Relaxed structures: amorphous Ni72P18Au10

A learned potential made each cell by melting and quenching, and DFT then relaxed it at 0 K.

A cell of the glass, with its volume free (10 Au, 72 Ni and 18 P atoms), relaxed in r2SCAN:
100
Lattice="10.4924 0 0 0 10.4924 0 0 0 10.4924" pbc="T T T"
Ni 10.318 5.21 0.143
Ni 1.679 7.033 0.09
Ni 5.365 8.751 0.308
Ni 4.642 0.736 0.438
Ni 8.293 1.317 0.367
Ni 1.463 0.676 0.614
Ni 5.443 6.222 0.588
Ni 9.75 9.832 0.608
Ni 8.138 6.074 0.878
P 8.107 8.32 0.972
P 1.292 8.961 1.1
Ni 1.397 3.18 1.355
Ni 8.933 3.531 1.483
Au 3.612 4.644 1.546
P 10.186 1.602 1.592
Ni 10.135 7.531 1.641
Ni 6.785 10.326 1.649
P 3.093 1.731 1.651
Au 6.515 2.457 1.678
Ni 3.619 7.597 1.715
Ni 1.356 5.767 2.132
Ni 6.429 7.721 2.281
Ni 2.875 10.059 2.317
P 9.764 5.316 2.358
P 4.926 9.331 2.388
Au 6.542 5.028 2.617
Ni 0.364 10.269 2.729
Ni 4.801 0.992 2.87
Ni 8.59 1.181 2.928
Ni 8.461 9.246 2.922
Ni 1.634 8.06 3.111
Ni 0.002 2.983 3.314
Ni 8.461 6.805 3.352
Ni 4.437 6.126 3.52
Ni 2.302 1.717 3.681
Au 4.575 3.374 3.827
Ni 2.081 4.221 3.796
Ni 8.581 4.334 3.999
Ni 6.353 9.731 4.024
P 2.413 6.352 4.137
Ni 3.967 8.491 4.163
Ni 6.816 2.212 4.356
Ni 0.18 5.796 4.411
Ni 6.4 7.226 4.608
Au 10.098 8.497 4.596
Ni 1.926 9.905 4.639
Ni 0.147 0.995 4.737
P 8.98 2.396 4.938
Ni 4.124 0.38 5.059
Ni 8.293 0.31 5.211
P 2.743 3.195 5.54
Au 6.315 4.74 5.482
P 6.104 0.622 5.747
Ni 0.505 3.394 5.708
Ni 8.508 6.254 5.664
Ni 1.775 7.666 5.749
Ni 7.888 8.595 5.837
Ni 2.115 1.283 6.141
Au 4.326 6.64 6.116
Ni 5.514 8.999 6.136
Ni 2.032 5.29 6.2
Ni 4.726 2.55 6.395
Ni 8.603 3.99 6.446
Ni 0.422 9.933 6.516
P 10.322 5.388 6.621
Ni 7.297 2.075 6.811
Ni 9.772 1.619 6.957
Au 3.115 9.476 6.986
Ni 6.713 6.895 7.122
Ni 9.981 7.561 7.051
Ni 7.081 10.273 7.583
Ni 2.47 3.311 7.73
Ni 6.478 3.999 7.914
P 8.179 8.349 8.001
Ni 10.324 3.7 8.101
Ni 2.839 6.991 8.075
Ni 3.997 1.075 8.336
Ni 8.664 5.738 8.329
Ni 4.951 8.31 8.372
Au 1.397 0.913 8.532
P 4.514 3.231 8.493
Ni 0.814 5.9 8.497
Ni 9.466 10.158 8.509
Ni 5.081 5.86 8.583
P 8.468 1.589 8.689
Au 1.052 8.664 8.683
Ni 6.312 1.744 9.204
P 5.441 10.219 9.168
Ni 3.076 5.023 9.525
Ni 8.264 3.588 9.628
Ni 6.994 7.4 9.559
P 1.262 3.916 9.68
P 6.936 5.268 9.666
Ni 9.463 7.626 9.718
Ni 7.505 9.749 9.892
Ni 10.323 2.256 10.02
P 3.835 7.175 9.993
Ni 3.05 2.551 10.1
Ni 3.034 9.291 10.229
Ni 5.428 3.838 10.316

A cell of the glass, with its volume free (10 Au, 72 Ni and 18 P atoms), relaxed in r2SCAN:
100
Lattice="10.5187 0 0 0 10.5187 0 0 0 10.5187" pbc="T T T"
Ni 5.847 9.837 0.048
Ni 4.601 5.538 0.218
Ni 2.223 6.077 0.175
Ni 7.96 8.56 0.181
P 0.749 8.829 0.338
Ni 8.002 1.536 0.447
Ni 10.51 0.476 0.45
Ni 10.441 5.174 0.621
Ni 3.639 1.168 0.687
Au 3.665 8.145 0.734
Ni 2.836 3.647 1.116
Au 7.997 4.127 1.101
Ni 10.229 2.769 1.195
Ni 5.294 3.192 1.161
P 5.927 1.151 1.383
P 1.682 1.716 1.487
Ni 2.003 10.049 1.563
P 1.621 5.216 2.028
Au 8.786 6.745 1.987
Ni 1.14 7.468 2.045
Ni 9.788 9.176 2.048
Ni 7.438 10.138 2.031
Au 6.107 7.931 2.055
P 9.245 0.844 2.179
Ni 4.701 10.095 2.269
Au 5.839 5.325 2.442
Ni 7.493 2.015 2.792
Ni 3.427 6.465 2.813
Ni 10.07 4.697 2.95
Ni 1.425 3.184 3.127
Ni 0.597 0.365 3.348
Ni 2.899 1.235 3.26
Ni 2.844 9.002 3.355
Ni 5.289 1.744 3.545
Au 3.855 3.857 3.521
Ni 9.67 2.388 3.811
Ni 7.986 8.396 3.766
Au 7.798 4.241 4.07
Ni 1.467 5.644 4.125
Ni 6.377 10.161 4.237
Ni 8.787 0.12 4.271
Ni 0.53 8.497 4.308
P 4.247 10.484 4.427
Ni 6.463 6.499 4.641
P 2.531 7.43 4.699
Au 9.422 6.486 4.793
Ni 4.705 8.3 4.785
P 0.324 3.897 5.015
Ni 1.301 1.846 5.242
Ni 7.354 1.897 5.233
Ni 5.599 3.575 5.284
P 0.114 10.477 5.429
Ni 3.848 1.868 5.54
Ni 2.312 10.114 5.465
Ni 3.909 5.839 5.558
Ni 2.458 3.906 5.669
P 6.812 8.42 5.655
Ni 8.938 8.703 6.002
Ni 9.726 2.553 6.309
P 5.914 5.389 6.422
Ni 1.223 6.519 6.374
Ni 6.898 10.422 6.511
Ni 4.417 10.199 6.694
Ni 7.657 4.082 6.753
Ni 9.966 4.93 6.775
Ni 3.107 7.918 6.763
Ni 0.684 8.855 6.83
Ni 9.162 0.336 6.909
Ni 7.755 6.552 6.875
Ni 5.446 7.435 7.117
Ni 5.775 1.915 7.27
P 7.939 2.068 7.407
Ni 4.487 4.025 7.387
P 2.549 5.158 7.418
Ni 0.979 0.795 7.528
Ni 1.118 3.305 7.673
P 2.476 9.729 7.712
Ni 9.822 7.164 7.787
Au 3.307 1.78 8.144
Ni 7.356 8.72 8.114
P 5.713 10.297 8.428
Ni 6.307 5.417 8.623
Ni 3.75 6.453 8.679
Ni 0.885 5.586 8.754
Ni 4.146 8.896 8.849
Ni 7.636 0.53 8.917
Ni 9.66 1.933 8.886
Ni 1.636 7.924 8.988
Au 9.759 9.564 8.966
Ni 8.857 5.01 9.051
Ni 7.322 3.169 9.197
P 7.91 6.945 9.195
Ni 2.987 4.112 9.319
P 0.052 3.736 9.571
P 5.172 3.806 9.575
Ni 5.487 1.628 9.731
Ni 2.087 10.311 9.713
Ni 5.859 7.47 9.84
Ni 1.487 2.174 9.917
Ni 10.011 7.219 10.19

A cell of the glass, with its volume free (10 Au, 72 Ni and 18 P atoms), relaxed in r2SCAN:
100
Lattice="10.5132 0 0 0 10.5132 0 0 0 10.5132" pbc="T T T"
Ni 8.295 5.459 0.104
P 8.891 0.221 0.178
Ni 3.055 3.739 0.442
P 6.11 5.9 0.437
P 8.301 3.337 0.553
P 9.45 7.367 0.565
Ni 0.504 0.198 0.906
Ni 2.824 1.065 0.917
Ni 0.308 5.766 0.907
Ni 0.769 3.327 1.193
Ni 7.363 7.533 1.232
Ni 1.059 8.164 1.304
Ni 3.531 8.973 1.325
Ni 5.513 0.558 1.38
Ni 2.695 6.096 1.473
P 5.719 8.983 1.576
P 4.467 2.524 1.686
Ni 4.827 4.665 1.778
Ni 9.098 9.305 1.815
Ni 9.167 1.745 1.867
Ni 6.634 2.691 1.972
Ni 9.269 4.363 2.198
Ni 7.124 5.301 2.326
P 1.105 1.577 2.435
Ni 5.095 7.04 2.39
Ni 9.582 7.059 2.714
Ni 2.635 3.188 2.828
Ni 2.122 10.15 2.851
P 0.366 8.822 3.24
Au 7.494 0.408 3.257
Ni 4.025 1.156 3.333
Au 0.918 5.261 3.369
Ni 4.778 9.374 3.453
Ni 2.558 7.909 3.649
Ni 10.159 0.311 3.703
Ni 10.426 2.896 3.733
Au 3.585 5.523 3.834
Au 7.208 7.919 3.849
Ni 5.046 3.322 3.938
Au 7.796 3.207 4.109
Ni 8.492 5.673 4.336
Ni 6.104 5.462 4.394
Ni 1.781 1.426 4.548
Ni 4.744 7.499 5.1
Au 10.427 7.184 5.176
Ni 1.212 9.461 5.152
Ni 2.338 3.756 5.297
Ni 3.445 10.4 5.274
P 3.856 2.131 5.417
Au 6.019 0.026 5.493
Au 8.733 9.503 5.616
Ni 10.196 4.633 5.721
P 0.466 2.632 5.784
Ni 2.205 6.243 5.951
P 2.918 8.32 5.953
Ni 5.819 2.773 6.245
Ni 4.444 4.842 6.188
Au 8.166 1.656 6.368
Ni 7.789 4.344 6.416
P 6.431 6.02 6.436
Ni 0.095 0.612 6.458
Ni 6.651 8.156 6.474
Ni 8.563 6.676 6.838
Ni 2.125 1.986 7.071
Ni 4.517 9.239 7.155
Ni 2.284 10.035 7.423
Ni 4.342 1.189 7.475
Ni 1.304 4.39 7.549
Au 0.162 8.621 7.519
Ni 4.866 6.872 7.727
Ni 10.164 2.662 7.762
P 9.454 4.903 7.76
P 3.12 5.504 7.796
Ni 6.551 0.32 8.097
Ni 5.944 4.661 8.1
Ni 2.513 7.623 8.12
Ni 8.197 8.757 8.245
P 5.979 2.494 8.426
Ni 3.692 3.507 8.396
Ni 8.907 0.464 8.503
P 6.04 8.711 8.571
Ni 8.068 3.381 8.737
Ni 0.676 0.574 8.856
Ni 7.018 6.748 8.971
Ni 9.717 6.725 9.007
P 2.846 0.939 9.114
Ni 1.602 2.737 9.452
Ni 10.28 4.352 9.625
Ni 1.867 5.585 9.631
Ni 4.521 10.039 9.638
Ni 4.27 5.516 9.821
Ni 10.013 9.052 9.898
Ni 2.045 9.447 9.887
Ni 4.627 1.936 10.038
Ni 9.823 2.098 10.096
Ni 7.184 1.539 10.235
Ni 5.102 7.755 10.329
Ni 6.202 3.819 10.356
P 2.824 7.486 10.364
Ni 7.006 9.601 10.384

A cell of the glass, with its volume free (10 Au, 72 Ni and 18 P atoms), relaxed in r2SCAN:
100
Lattice="10.5064 0 0 0 10.5064 0 0 0 10.5064" pbc="T T T"
Ni 9.804 9.443 0.022
P 3.246 9.142 0.11
P 7.509 10.068 0.08
Ni 1.677 2.477 0.283
Ni 5.73 3.257 0.321
Ni 9.866 4.168 0.256
Ni 4.742 0.612 0.412
Ni 3.548 4.451 0.39
Ni 1.407 5.707 0.596
Ni 9.599 1.792 0.778
Ni 7.369 7.837 0.808
P 7.745 3.685 0.974
P 3.776 2.417 1.105
Ni 1.426 10.367 1.089
Ni 7.155 1.454 1.182
Ni 5.71 5.542 1.472
Ni 10.226 7.438 1.469
Ni 4.682 7.83 1.46
Ni 8.287 5.774 1.69
P 3.364 6.02 1.795
Ni 2.184 7.912 1.852
Ni 6.146 9.778 1.951
Ni 8.557 10.039 2.048
P 10.378 5.367 2.111
Ni 3.643 9.933 2.147
Ni 0.865 3.421 2.287
P 0.032 9.345 2.385
Ni 2.483 1.639 2.644
Ni 9.026 3.619 2.649
Ni 6.468 3.499 2.737
Ni 0.123 1.1 2.839
Ni 5.039 1.415 2.789
Ni 3.809 3.975 2.795
P 6.38 7.644 2.86
Ni 1.748 5.625 3.244
Ni 8.536 7.747 3.231
Ni 4.643 6.317 3.592
Au 8.28 1.491 3.667
Ni 1.721 9.7 3.717
Ni 7.026 5.764 3.765
Ni 0.432 7.593 3.792
Ni 4.873 8.85 3.963
P 3.515 0.305 4.143
Ni 9.503 5.51 4.13
P 1.949 3.5 4.181
Au 7.342 9.628 4.481
Ni 9.91 9.779 4.514
P 6.125 2.289 4.588
Ni 10.34 3.162 4.587
Ni 5.403 4.26 4.742
Ni 3.767 2.392 4.769
Au 2.763 7.586 4.847
Ni 1.475 1.383 4.96
Ni 7.854 3.688 5.045
Ni 3.184 5.021 5.153
Ni 5.302 0.433 5.315
Ni 9.487 7.367 5.576
Ni 0.917 5.889 5.668
P 7.803 5.767 5.769
Ni 2.712 10.013 6.037
Ni 5.436 6.013 6.207
Ni 7.208 7.801 6.156
P 0.594 10.417 6.275
Ni 1.476 3.597 6.374
Au 9.16 1.742 6.481
Ni 9.654 4.473 6.577
Au 4.791 8.512 6.613
Ni 1.008 8.17 6.723
Ni 6.56 2.248 6.755
Ni 9.286 9.352 6.928
Au 4.11 3.552 6.99
Au 6.955 10.212 7.25
Ni 1.705 1.479 7.528
Ni 7.187 4.576 7.532
Au 3.042 6.414 7.475
Au 4.319 0.578 7.732
Ni 8.587 6.597 7.715
Ni 0.491 6.067 8.106
Ni 6.273 7.058 8.195
Ni 0.724 9.896 8.419
Ni 3 8.852 8.456
Ni 10.389 2.785 8.585
P 10.107 8.055 8.554
P 5.946 3.167 8.661
P 9.236 4.716 8.711
Au 2.014 4.197 8.872
Ni 8.884 0.639 8.956
Ni 4.938 5.103 8.952
Ni 8.004 8.598 8.995
Ni 6.42 1.089 9.291
Ni 3.946 2.474 9.383
Ni 8.031 2.943 9.438
Ni 2.608 0.46 9.589
P 0.426 0.983 9.816
Ni 5.514 9.031 9.778
Ni 7.315 5.319 9.959
Ni 9.435 6.572 10.013
Ni 1.248 7.95 10.022
Ni 3.447 6.879 10.057
P 5.694 6.824 10.183

A cell of the glass, with its volume free (10 Au, 72 Ni and 18 P atoms), relaxed in r2SCAN:
100
Lattice="10.4759 0 0 0 10.4759 0 0 0 10.4759" pbc="T T T"
Ni 3.032 3.919 0.212
Ni 7.21 6.873 0.204
Ni 5.465 0.231 0.407
Ni 9.838 0.851 0.367
Ni 1.512 1.987 0.395
Ni 4.713 5.803 0.398
Ni 10.082 8.463 0.483
Ni 7.815 9.762 0.464
P 5.136 3.383 0.586
P 1.234 10.258 0.831
Ni 0.333 4.182 0.923
P 3.486 7.492 1.086
Ni 3.8 1.763 1.338
P 0.366 6.405 1.359
Ni 3.432 9.685 1.379
P 8.191 1.135 1.646
Ni 5.644 8.484 1.598
Ni 8.654 3.264 1.727
Ni 6.633 4.609 1.716
Ni 2.396 5.641 1.87
Ni 8.82 5.768 1.926
Ni 1.612 8.209 1.973
Ni 6.167 2.089 2.219
Ni 8.162 8.214 2.18
Ni 2.154 3.167 2.437
P 6.697 6.672 2.449
Ni 10.041 10.049 2.374
Ni 0.069 2.202 2.476
P 4.821 0.116 2.723
Ni 4.463 4.04 2.681
Ni 1.945 0.648 2.758
Ni 4.493 6.576 2.77
Ni 6.932 10.27 2.782
Ni 0.404 4.858 3.183
Ni 10.174 7.42 3.199
Ni 8.394 1.765 3.672
Ni 3.566 8.977 3.665
Ni 4.092 1.805 3.857
Ni 8.232 4.285 3.868
P 2.741 4.73 3.871
P 6.165 3.268 4.004
Ni 1.993 6.798 4.013
Ni 6.189 8.297 3.955
Ni 1.036 9.152 4.184
Ni 6.15 5.459 4.292
Ni 8.134 6.838 4.254
Ni 0.119 0.926 4.452
Au 8.688 9.438 4.474
Ni 10.155 3.192 4.757
Ni 6.297 1.251 4.869
Ni 2.05 2.924 4.896
Ni 4.402 3.903 5.255
Ni 9.899 5.543 5.285
Au 4.318 6.947 5.263
P 0.319 7.46 5.342
Au 2.466 0.381 5.373
Au 4.833 9.639 5.826
Ni 6.859 3.64 6.043
Ni 2.479 5.345 5.993
P 7.776 5.671 6.067
Au 8.646 1.816 6.197
Ni 6.684 7.595 6.227
Ni 2.177 8.038 6.176
P 0.768 4.077 6.449
Ni 4.46 1.625 6.579
Au 10.454 9.975 6.639
Ni 9.116 7.612 6.714
Au 7.329 10.004 6.743
Ni 0.811 1.926 6.975
Ni 5.673 5.556 7.016
Ni 2.838 3.323 7.308
Ni 9.125 4.352 7.269
P 5.032 3.55 7.414
Ni 0.653 6.141 7.407
Ni 4.461 7.817 7.652
Ni 2.717 9.612 7.812
Ni 6.667 2.056 7.927
P 2.684 1.3 8.038
P 2.419 7.245 8.21
Ni 7.72 6.241 8.253
Ni 5.013 10.373 8.346
Ni 3.681 5.388 8.508
Ni 0.403 8.296 8.475
Au 9.361 2.168 8.797
Ni 6.788 8.533 8.831
Ni 8.965 10.021 8.81
Ni 0.866 0.268 9.027
Au 0.997 3.994 9.007
P 5.632 6.592 9.035
P 6.897 0.319 9.219
Ni 4.414 2.346 9.202
Ni 5.963 4.332 9.248
P 8.84 7.89 9.203
Ni 10.1 6.241 9.769
Ni 3.151 0.397 9.889
Ni 4.586 8.454 9.932
Au 8.407 4.432 9.998
Ni 2.128 8.635 10.044
Ni 2.039 6.184 10.094
Ni 7.075 2.177 10.412

A cell of the glass, with its volume free (10 Au, 72 Ni and 18 P atoms), relaxed in r2SCAN:
100
Lattice="10.5236 0 0 0 10.5236 0 0 0 10.5236" pbc="T T T"
P 4.847 1.293 0.383
Ni 8.322 2.203 0.467
Ni 7.702 10.097 0.511
Au 1.726 9.177 0.641
Ni 3.597 4.835 0.673
Ni 6.041 5.944 0.737
Ni 1.836 1.586 0.8
Au 8.054 7.516 0.784
Ni 10.106 0.344 0.997
Ni 5.912 3.337 1.035
Ni 8.094 4.681 1.175
Ni 5.687 8.637 1.174
Ni 3.883 10.229 1.478
P 1.947 3.641 1.693
Ni 4.011 7.049 1.849
Ni 3.823 2.604 1.903
Ni 10.376 2.711 1.941
Ni 6.041 0.939 2.13
Au 1.528 6.883 2.149
P 8.271 0.716 2.225
P 5.111 5.076 2.436
Ni 9.531 6.179 2.427
Au 10.059 8.778 2.541
Ni 7.681 2.731 2.731
Ni 1.675 0.073 2.804
Ni 6.117 7.136 2.927
Ni 7.121 9.404 2.95
Ni 0.689 4.706 3.115
P 9.152 4.157 3.174
Ni 3.107 4.865 3.183
Ni 7.166 5.1 3.447
Ni 10.011 0.737 3.493
Ni 4.533 8.875 3.501
Ni 1.83 2.504 3.674
Ni 5.484 3.253 3.657
Au 3.993 1.021 3.794
Au 8.265 7.414 4.232
P 2.497 9.276 4.264
Ni 7.684 0.956 4.36
Ni 2.9 7.097 4.433
Ni 4.99 5.773 4.641
Ni 0.452 7.002 4.551
P 5.999 10.064 4.734
Ni 10.152 2.775 4.86
Ni 7.7 3.353 5.115
Ni 9.481 5.186 5.072
Ni 9.921 9.172 5.081
Ni 1.2 0.552 5.244
Ni 3.628 3.784 5.28
Ni 1.445 4.837 5.317
Ni 6.007 7.953 5.377
P 9.469 0.622 5.681
Ni 5.785 1.652 5.727
P 5.774 3.975 5.798
Ni 4.076 9.825 5.836
Ni 7.189 5.748 5.909
P 1.592 2.775 5.983
Ni 3.338 1.627 6.136
Ni 1.663 8.677 6.141
P 3.165 5.716 6.23
Ni 7.621 9.924 6.227
P 10.307 7.576 6.581
P 9.178 3.716 6.742
Ni 3.807 7.651 6.828
Ni 8.2 7.761 6.796
Ni 7.981 1.748 6.926
Ni 10.517 1.767 7.233
Ni 5.119 5.645 7.199
Ni 2.179 0.117 7.417
Ni 1.435 6.442 7.375
Ni 4.698 3.147 7.527
Ni 9.371 5.727 7.534
Ni 10.188 9.737 7.463
Ni 0.713 4.117 7.618
Ni 5.837 8.784 7.608
Ni 7.143 3.989 7.666
Ni 4.772 0.778 7.802
P 6.884 0.224 8.137
Ni 2.286 2.364 8.17
P 3.813 9.364 8.202
Ni 3.059 4.761 8.368
Ni 1.841 8.643 8.63
Au 7.137 6.499 8.73
Ni 10.139 7.644 8.849
Ni 9.205 3.365 8.935
Ni 7.887 8.977 8.884
Ni 8.832 0.812 9.053
Ni 0.782 0.436 9.305
Ni 6.283 2 9.334
Ni 5.313 4.622 9.388
Au 4.573 7.296 9.61
Ni 3.181 0.358 9.677
P 9.746 9.485 9.837
Ni 5.535 10.02 9.796
Ni 3.8 2.814 9.859
P 7.275 3.896 9.889
Au 1.961 6.477 9.961
Ni 1.363 3.78 10.072
P 10.43 2.156 10.236
Au 9.955 5.575 10.288
